Relaxed structures from a DFT study of these cases:
- tricarbonyl(2,3-dimethylbutadiene)ruthenium adsorbed on AlN(0001), with NH2 on three in four of the top Al atoms and NH3 on the rest
- the reaction Ru(dmbd)(CO)3 → Ru(dmbd)(CO)2* + CO (Ru(dmbd)(CO)3 = tricarbonyl(2,3-dimethylbutadiene)ruthenium) on AlN(0001), with NH2 on three in four of the top Al atoms and NH3 on the rest
- the reaction N-H* + Ru(dmbd)(CO)3 → N-Ru(CO)3(dmbd·H)* (Ru(dmbd)(CO)3 = tricarbonyl(2,3-dimethylbutadiene)ruthenium) on AlN(0001), with NH2 on three in four of the top Al atoms and NH3 on the rest

They can include metastable forms and reference structures, such as a clean host or a free molecule. Learned potentials proposed many of the starting structures, and made any amorphous part.

A slab (Al48C8H46N60O2Ru), relaxed in r2SCAN+rVV10 with the first 57 atoms held:
165
Lattice="10.7517 0 0 -5.3759 9.3113 0 0 0 32.5" pbc="T T F"
H 1.787 0.009 6
H -0.886 1.552 6
H 1.786 3.095 6
H 7.163 3.113 6
H 4.49 4.656 6
H 1.787 6.216 6
H 7.163 6.199 6
H -0.885 7.759 6
H 1.787 9.303 6
N 7.169 0.002 7.022
N 4.48 1.552 7.023
N 9.854 1.552 7.022
N 1.793 3.106 7.022
N 7.169 3.103 7.022
N -0.896 4.656 7.023
N 4.478 4.656 7.022
N -3.583 6.209 7.023
N 1.793 6.206 7.022
N -0.897 7.76 7.023
N 4.48 7.759 7.023
N -3.583 9.31 7.023
Al 3.621 0.063 7.587
Al 0.896 1.552 7.617
Al 6.199 1.552 7.587
Al 3.62 3.041 7.587
Al -1.755 3.167 7.587
Al 0.823 4.656 7.587
Al 6.272 4.656 7.617
Al -1.755 6.144 7.587
Al 3.62 6.271 7.587
Al 0.896 7.76 7.617
Al 6.199 7.759 7.587
Al 3.621 9.248 7.587
N 3.584 0 9.482
N 8.96 0 9.482
N 0.896 1.552 9.482
N 6.272 1.552 9.482
N -1.792 3.104 9.482
N 3.584 3.104 9.482
N 0.896 4.656 9.482
N 6.272 4.656 9.482
N -1.792 6.207 9.482
N 3.584 6.207 9.482
N -4.48 7.759 9.482
N 0.896 7.759 9.482
Al 1.792 0 10.07
Al 7.168 0 10.07
Al -0.896 1.552 10.07
Al 4.48 1.552 10.07
Al 1.792 3.104 10.07
Al 7.168 3.104 10.07
Al -0.896 4.656 10.07
Al 4.48 4.656 10.07
Al -3.584 6.207 10.07
Al 1.792 6.207 10.07
Al -0.896 7.759 10.07
Al 4.48 7.759 10.07
N 1.79 0.007 11.946
N 7.169 3.109 11.95
N 4.484 4.652 11.949
N 7.162 6.205 11.948
N -0.889 7.757 11.947
N -0.892 1.549 11.953
N 4.48 1.553 11.959
N 1.785 3.103 11.95
N -0.895 4.655 11.957
N 1.793 6.212 11.951
N 4.48 7.758 11.96
N 1.788 9.308 11.95
Al 8.953 0.003 12.566
Al 0.897 1.553 12.583
Al 6.282 1.555 12.563
Al 3.575 3.11 12.561
Al 8.96 3.099 12.567
Al 0.901 4.661 12.567
Al 6.271 4.654 12.582
Al -1.797 6.211 12.555
Al 3.584 6.198 12.566
Al -4.473 7.764 12.56
Al 0.898 7.759 12.586
Al -1.794 9.302 12.551
N 6.28 1.563 14.443
N 3.563 3.103 14.443
N -1.803 6.211 14.428
N 3.594 6.191 14.449
N -4.467 7.777 14.443
N -1.792 9.299 14.429
N 3.572 9.307 14.449
N 0.901 1.551 14.465
N -1.783 3.097 14.45
N 0.899 4.671 14.452
N 6.27 4.654 14.459
N 0.897 7.758 14.466
Al 4.478 1.549 14.941
Al -0.901 4.664 14.979
Al 4.484 7.756 14.969
Al 1.814 0.013 15.069
Al 7.156 0.005 15.095
Al 9.856 1.539 15.081
Al 1.77 3.113 15.083
Al 7.178 3.112 15.093
Al 4.486 4.632 15.084
Al 1.806 6.219 15.089
Al 7.162 6.209 15.064
Al -0.898 7.748 15.071
N 7.011 0.052 16.937
N 9.896 1.375 16.918
N 4.456 1.473 16.856
N 1.588 3.122 16.925
N 7.3 3.201 16.931
N 4.522 4.426 16.922
N -0.946 4.75 16.908
N 7.033 6.232 16.917
N 1.928 6.332 16.931
N -0.862 7.634 16.922
N 4.515 7.702 16.898
N 1.782 0.025 16.986
H 0.85 0.449 17.107
H 5.263 0.903 17.155
H 3.601 1.028 17.203
H 4.552 2.425 17.225
H -1.847 4.369 17.225
H -0.872 5.755 17.18
H 5.337 7.14 17.197
H 3.631 7.292 17.226
H -3.754 8.35 17.204
H -0.178 4.197 17.293
H 7.008 5.271 17.253
H -0.05 8.147 17.26
H 4.601 8.652 17.265
H 7.195 0.904 17.445
H 9.082 1.056 17.422
H 7.979 2.638 17.422
H 3.664 4.151 17.379
H 2.546 5.703 17.422
H -2.941 6.632 17.427
H -1.635 8.027 17.45
H -0.359 2.066 17.465
H 1.854 2.314 17.474
H 6.463 3.302 17.49
H 1.789 3.957 17.455
H 5.023 5.061 17.529
H 1.104 6.491 17.496
H 1.945 8.568 17.481
H 4.713 0.034 19.138
H 3.783 1.517 19.429
Ru 1.88 0.039 19.496
C 5.357 9.23 19.643
C 3.938 0.465 19.777
C -3.199 7.623 19.883
O 4.245 9.098 19.931
O -2.995 6.522 20.183
H 6.318 1.259 21.118
H 0.852 8.822 21.095
C 4.323 0.478 21.21
H 1.661 1.677 21.229
C 5.78 0.404 21.542
C 1.946 0.623 21.475
H 1.168 0.246 22.143
C 3.302 0.571 22.083
H 5.978 0.381 22.613
C 3.396 0.649 23.573
H 4.422 0.614 23.936
H 2.94 1.573 23.944
H -2.533 9.137 24.037

A slab (Al48C8H46N60O2Ru), relaxed in r2SCAN+rVV10 with the first 57 atoms held:
165
Lattice="10.7517 0 0 -5.3759 9.3113 0 0 0 32.5" pbc="T T F"
H 1.787 0.009 6
H -0.886 1.552 6
H 1.786 3.095 6
H 7.163 3.113 6
H 4.49 4.656 6
H 1.787 6.216 6
H 7.163 6.199 6
H -0.885 7.759 6
H 1.787 9.303 6
N 7.169 0.002 7.022
N 4.48 1.552 7.023
N 9.854 1.552 7.022
N 1.793 3.106 7.022
N 7.169 3.103 7.022
N -0.896 4.656 7.023
N 4.478 4.656 7.022
N -3.583 6.209 7.023
N 1.793 6.206 7.022
N -0.897 7.76 7.023
N 4.48 7.759 7.023
N -3.583 9.31 7.023
Al 3.621 0.063 7.587
Al 0.896 1.552 7.617
Al 6.199 1.552 7.587
Al 3.62 3.04 7.587
Al -1.755 3.167 7.587
Al 0.823 4.656 7.587
Al 6.272 4.656 7.617
Al -1.755 6.144 7.587
Al 3.62 6.271 7.587
Al 0.896 7.76 7.617
Al 6.199 7.759 7.587
Al 3.621 9.248 7.587
N 3.584 0 9.482
N 8.96 0 9.482
N 0.896 1.552 9.482
N 6.272 1.552 9.482
N -1.792 3.104 9.482
N 3.584 3.104 9.482
N 0.896 4.656 9.482
N 6.272 4.656 9.482
N -1.792 6.208 9.482
N 3.584 6.208 9.482
N -4.48 7.759 9.482
N 0.896 7.759 9.482
Al 1.792 0 10.07
Al 7.168 0 10.07
Al -0.896 1.552 10.07
Al 4.48 1.552 10.07
Al 1.792 3.104 10.07
Al 7.168 3.104 10.07
Al -0.896 4.656 10.07
Al 4.48 4.656 10.07
Al -3.584 6.208 10.07
Al 1.792 6.208 10.07
Al -0.896 7.759 10.07
Al 4.48 7.759 10.07
N 1.79 0.007 11.946
N 7.17 3.109 11.95
N 4.484 4.652 11.948
N 7.162 6.205 11.948
N -0.889 7.757 11.946
N 1.788 9.308 11.95
N -0.892 1.549 11.953
N 4.48 1.553 11.959
N 1.785 3.103 11.95
N -0.895 4.655 11.957
N 1.792 6.212 11.951
N 4.48 7.758 11.96
Al -1.794 9.302 12.55
Al 8.953 0.003 12.566
Al 0.896 1.553 12.583
Al 6.282 1.555 12.562
Al 3.574 3.11 12.56
Al 8.96 3.099 12.568
Al 0.901 4.661 12.568
Al 6.271 4.654 12.581
Al -1.797 6.211 12.555
Al 3.584 6.198 12.565
Al -4.473 7.764 12.559
Al 0.898 7.759 12.586
N 6.28 1.562 14.442
N 3.562 3.103 14.442
N -1.803 6.211 14.429
N 3.594 6.19 14.448
N -4.467 7.776 14.441
N -1.792 9.299 14.427
N 3.572 9.307 14.448
N 0.9 1.55 14.465
N -1.783 3.097 14.452
N 0.899 4.67 14.453
N 6.269 4.654 14.459
N 0.897 7.758 14.466
Al 4.477 1.549 14.938
Al -0.901 4.664 14.981
Al 4.483 7.755 14.966
Al 1.814 0.012 15.068
Al 7.156 0.004 15.094
Al 9.855 1.538 15.083
Al 1.77 3.112 15.084
Al 7.178 3.112 15.093
Al 4.485 4.632 15.083
Al 1.806 6.219 15.089
Al 7.162 6.209 15.063
Al -0.898 7.749 15.071
N 7.012 0.054 16.936
N 9.897 1.374 16.922
N 4.457 1.472 16.852
N 1.589 3.118 16.927
N 7.3 3.201 16.931
N 4.522 4.426 16.921
N -0.946 4.755 16.912
N 7.033 6.232 16.916
N 1.927 6.333 16.931
N -0.862 7.639 16.923
N 4.515 7.702 16.893
N 1.783 0.021 16.985
H 0.852 0.448 17.108
H 5.265 0.902 17.149
H 3.604 1.026 17.203
H 4.553 2.423 17.223
H -1.847 4.373 17.229
H -0.874 5.761 17.182
H 5.336 7.14 17.194
H 3.631 7.293 17.223
H -3.757 8.347 17.2
H -0.179 4.203 17.299
H 7.008 5.27 17.251
H -0.049 8.149 17.261
H 4.602 8.652 17.258
H 7.196 0.909 17.439
H 9.083 1.059 17.428
H 7.982 2.64 17.42
H 3.665 4.151 17.379
H 2.545 5.705 17.424
H -2.938 6.631 17.424
H -1.634 8.035 17.448
H -0.354 2.067 17.464
H 1.864 2.311 17.473
H 6.464 3.299 17.491
H 1.791 3.953 17.456
H 5.024 5.061 17.528
H 1.104 6.494 17.496
H 1.947 8.572 17.482
H 4.72 0.144 19.155
H 3.732 1.593 19.421
Ru 1.89 0.02 19.491
C 5.378 9.092 19.651
C 3.924 0.552 19.782
C -3.078 7.623 19.859
O 4.283 8.892 19.956
O -2.799 6.534 20.142
H 6.244 1.487 21.137
H 0.879 9.047 21.122
C 4.297 0.594 21.219
H 1.571 1.64 21.22
C 1.914 0.604 21.47
C 5.753 0.604 21.561
H 1.155 0.184 22.135
C 3.267 0.632 22.085
H 5.945 0.596 22.633
C 3.347 0.716 23.575
H 4.37 0.769 23.944
H 2.812 1.598 23.943
H -2.512 9.16 24.036

A slab (Al48C9H46N60O3Ru), relaxed in r2SCAN+rVV10 with the first 57 atoms held:
167
Lattice="10.7517 0 0 -5.3759 9.3113 0 0 0 32.5" pbc="T T F"
H 1.787 0.009 6
H -0.886 1.552 6
H 1.786 3.095 6
H 7.163 3.113 6
H 4.49 4.656 6
H 1.787 6.216 6
H 7.163 6.199 6
H -0.885 7.759 6
H 1.787 9.303 6
N 7.169 0.002 7.022
N 4.48 1.552 7.023
N 9.854 1.552 7.022
N 1.793 3.106 7.022
N 7.169 3.103 7.022
N -0.896 4.656 7.023
N 4.478 4.656 7.022
N -3.583 6.209 7.023
N 1.793 6.206 7.022
N -0.897 7.76 7.023
N 4.48 7.759 7.023
N -3.583 9.31 7.023
Al 3.621 0.063 7.587
Al 0.896 1.552 7.617
Al 6.199 1.552 7.587
Al 3.62 3.04 7.587
Al -1.755 3.167 7.587
Al 0.823 4.656 7.587
Al 6.272 4.656 7.617
Al -1.755 6.144 7.587
Al 3.62 6.271 7.587
Al 0.896 7.76 7.617
Al 6.199 7.759 7.587
Al 3.621 9.248 7.587
N 3.584 0 9.482
N 8.96 0 9.482
N 0.896 1.552 9.482
N 6.272 1.552 9.482
N -1.792 3.104 9.482
N 3.584 3.104 9.482
N 0.896 4.656 9.482
N 6.272 4.656 9.482
N -1.792 6.208 9.482
N 3.584 6.208 9.482
N -4.48 7.759 9.482
N 0.896 7.759 9.482
Al 1.792 0 10.07
Al 7.168 0 10.07
Al -0.896 1.552 10.07
Al 4.48 1.552 10.07
Al 1.792 3.104 10.07
Al 7.168 3.104 10.07
Al -0.896 4.656 10.07
Al 4.48 4.656 10.07
Al -3.584 6.208 10.07
Al 1.792 6.208 10.07
Al -0.896 7.759 10.07
Al 4.48 7.759 10.07
N 1.79 0.007 11.945
N 7.163 6.203 11.946
N -0.889 7.756 11.945
N -0.893 1.549 11.952
N 4.48 1.554 11.958
N 1.786 3.103 11.95
N 7.169 3.109 11.952
N -0.895 4.654 11.958
N 4.484 4.653 11.951
N 1.794 6.213 11.952
N 4.478 7.759 11.959
N 1.788 9.309 11.951
Al -1.794 9.303 12.55
Al 8.953 0.003 12.568
Al 0.895 1.553 12.582
Al 6.279 1.556 12.564
Al 3.575 3.109 12.563
Al 8.961 3.097 12.567
Al 0.902 4.662 12.568
Al 6.271 4.654 12.583
Al -1.798 6.211 12.554
Al 3.585 6.199 12.568
Al -4.473 7.762 12.554
Al 0.898 7.759 12.583
N 6.276 1.563 14.448
N 3.564 3.102 14.447
N -1.804 6.211 14.429
N -4.469 7.768 14.429
N -1.791 9.297 14.423
N 0.897 1.553 14.461
N -1.781 3.095 14.452
N 0.902 4.675 14.453
N 6.271 4.654 14.462
N 3.597 6.193 14.453
N 0.897 7.759 14.463
N 3.571 9.308 14.453
Al 4.472 1.545 14.952
Al -0.899 4.664 14.974
Al 4.489 7.758 14.97
Al 1.802 0.005 15.065
Al 7.153 0.005 15.09
Al 9.859 1.537 15.09
Al 1.769 3.111 15.085
Al 7.181 3.111 15.088
Al 4.486 4.632 15.085
Al 1.809 6.224 15.089
Al 7.16 6.213 15.065
Al -0.898 7.75 15.062
N 1.884 0.1 16.928
N 6.995 0.066 16.939
N 9.897 1.383 16.933
N 4.421 1.478 16.879
N 1.588 3.171 16.926
N 7.285 3.219 16.93
N 4.532 4.44 16.931
N -0.941 4.755 16.904
N 7.044 6.234 16.928
N 1.938 6.364 16.928
N -0.856 7.647 16.925
N 4.591 7.759 16.896
H 1.039 0.573 17.245
H 5.225 0.907 17.174
H 3.524 1.027 17.162
H 4.508 2.438 17.23
H -1.838 4.369 17.222
H 7.066 5.265 17.243
H -0.873 5.759 17.177
H 5.426 7.2 17.174
H -0.027 8.152 17.236
H 4.705 8.734 17.205
H -0.173 4.202 17.289
H 3.73 7.373 17.288
H 7.209 0.932 17.413
H 9.059 1.125 17.431
H 6.423 3.343 17.445
H 1.769 4.051 17.389
H 3.659 4.211 17.387
H 2.597 5.788 17.43
H -2.916 6.659 17.396
H -1.62 8.124 17.392
H -3.528 8.514 17.397
H -0.348 2.088 17.453
H 1.895 2.412 17.519
H 7.943 2.669 17.461
H 5.035 5.106 17.503
H 1.122 6.509 17.507
H 1.984 8.591 17.464
H 5.511 2.316 19.232
H 5.379 0.205 19.264
O -1.24 3.069 19.72
O 3.37 7.821 19.783
H 6.185 3.739 20.038
C 5.557 2.858 20.174
C 8.968 2.257 20.323
H -0.028 8.098 20.31
C -0.252 9.164 20.262
H 4.546 3.21 20.405
C 3.132 8.782 20.365
H -1.333 9.28 20.391
C 5.849 0.596 21.345
C 6.062 2.006 21.298
Ru 8.032 0.998 21.408
H 7.12 3.609 22.263
C 6.831 2.57 22.375
H 1.028 8.135 22.427
C 1.053 9.218 22.464
C 9.327 0.819 22.806
H 6.63 2.277 23.398
H 6.341 0.317 23.462
O 10.06 0.717 23.679
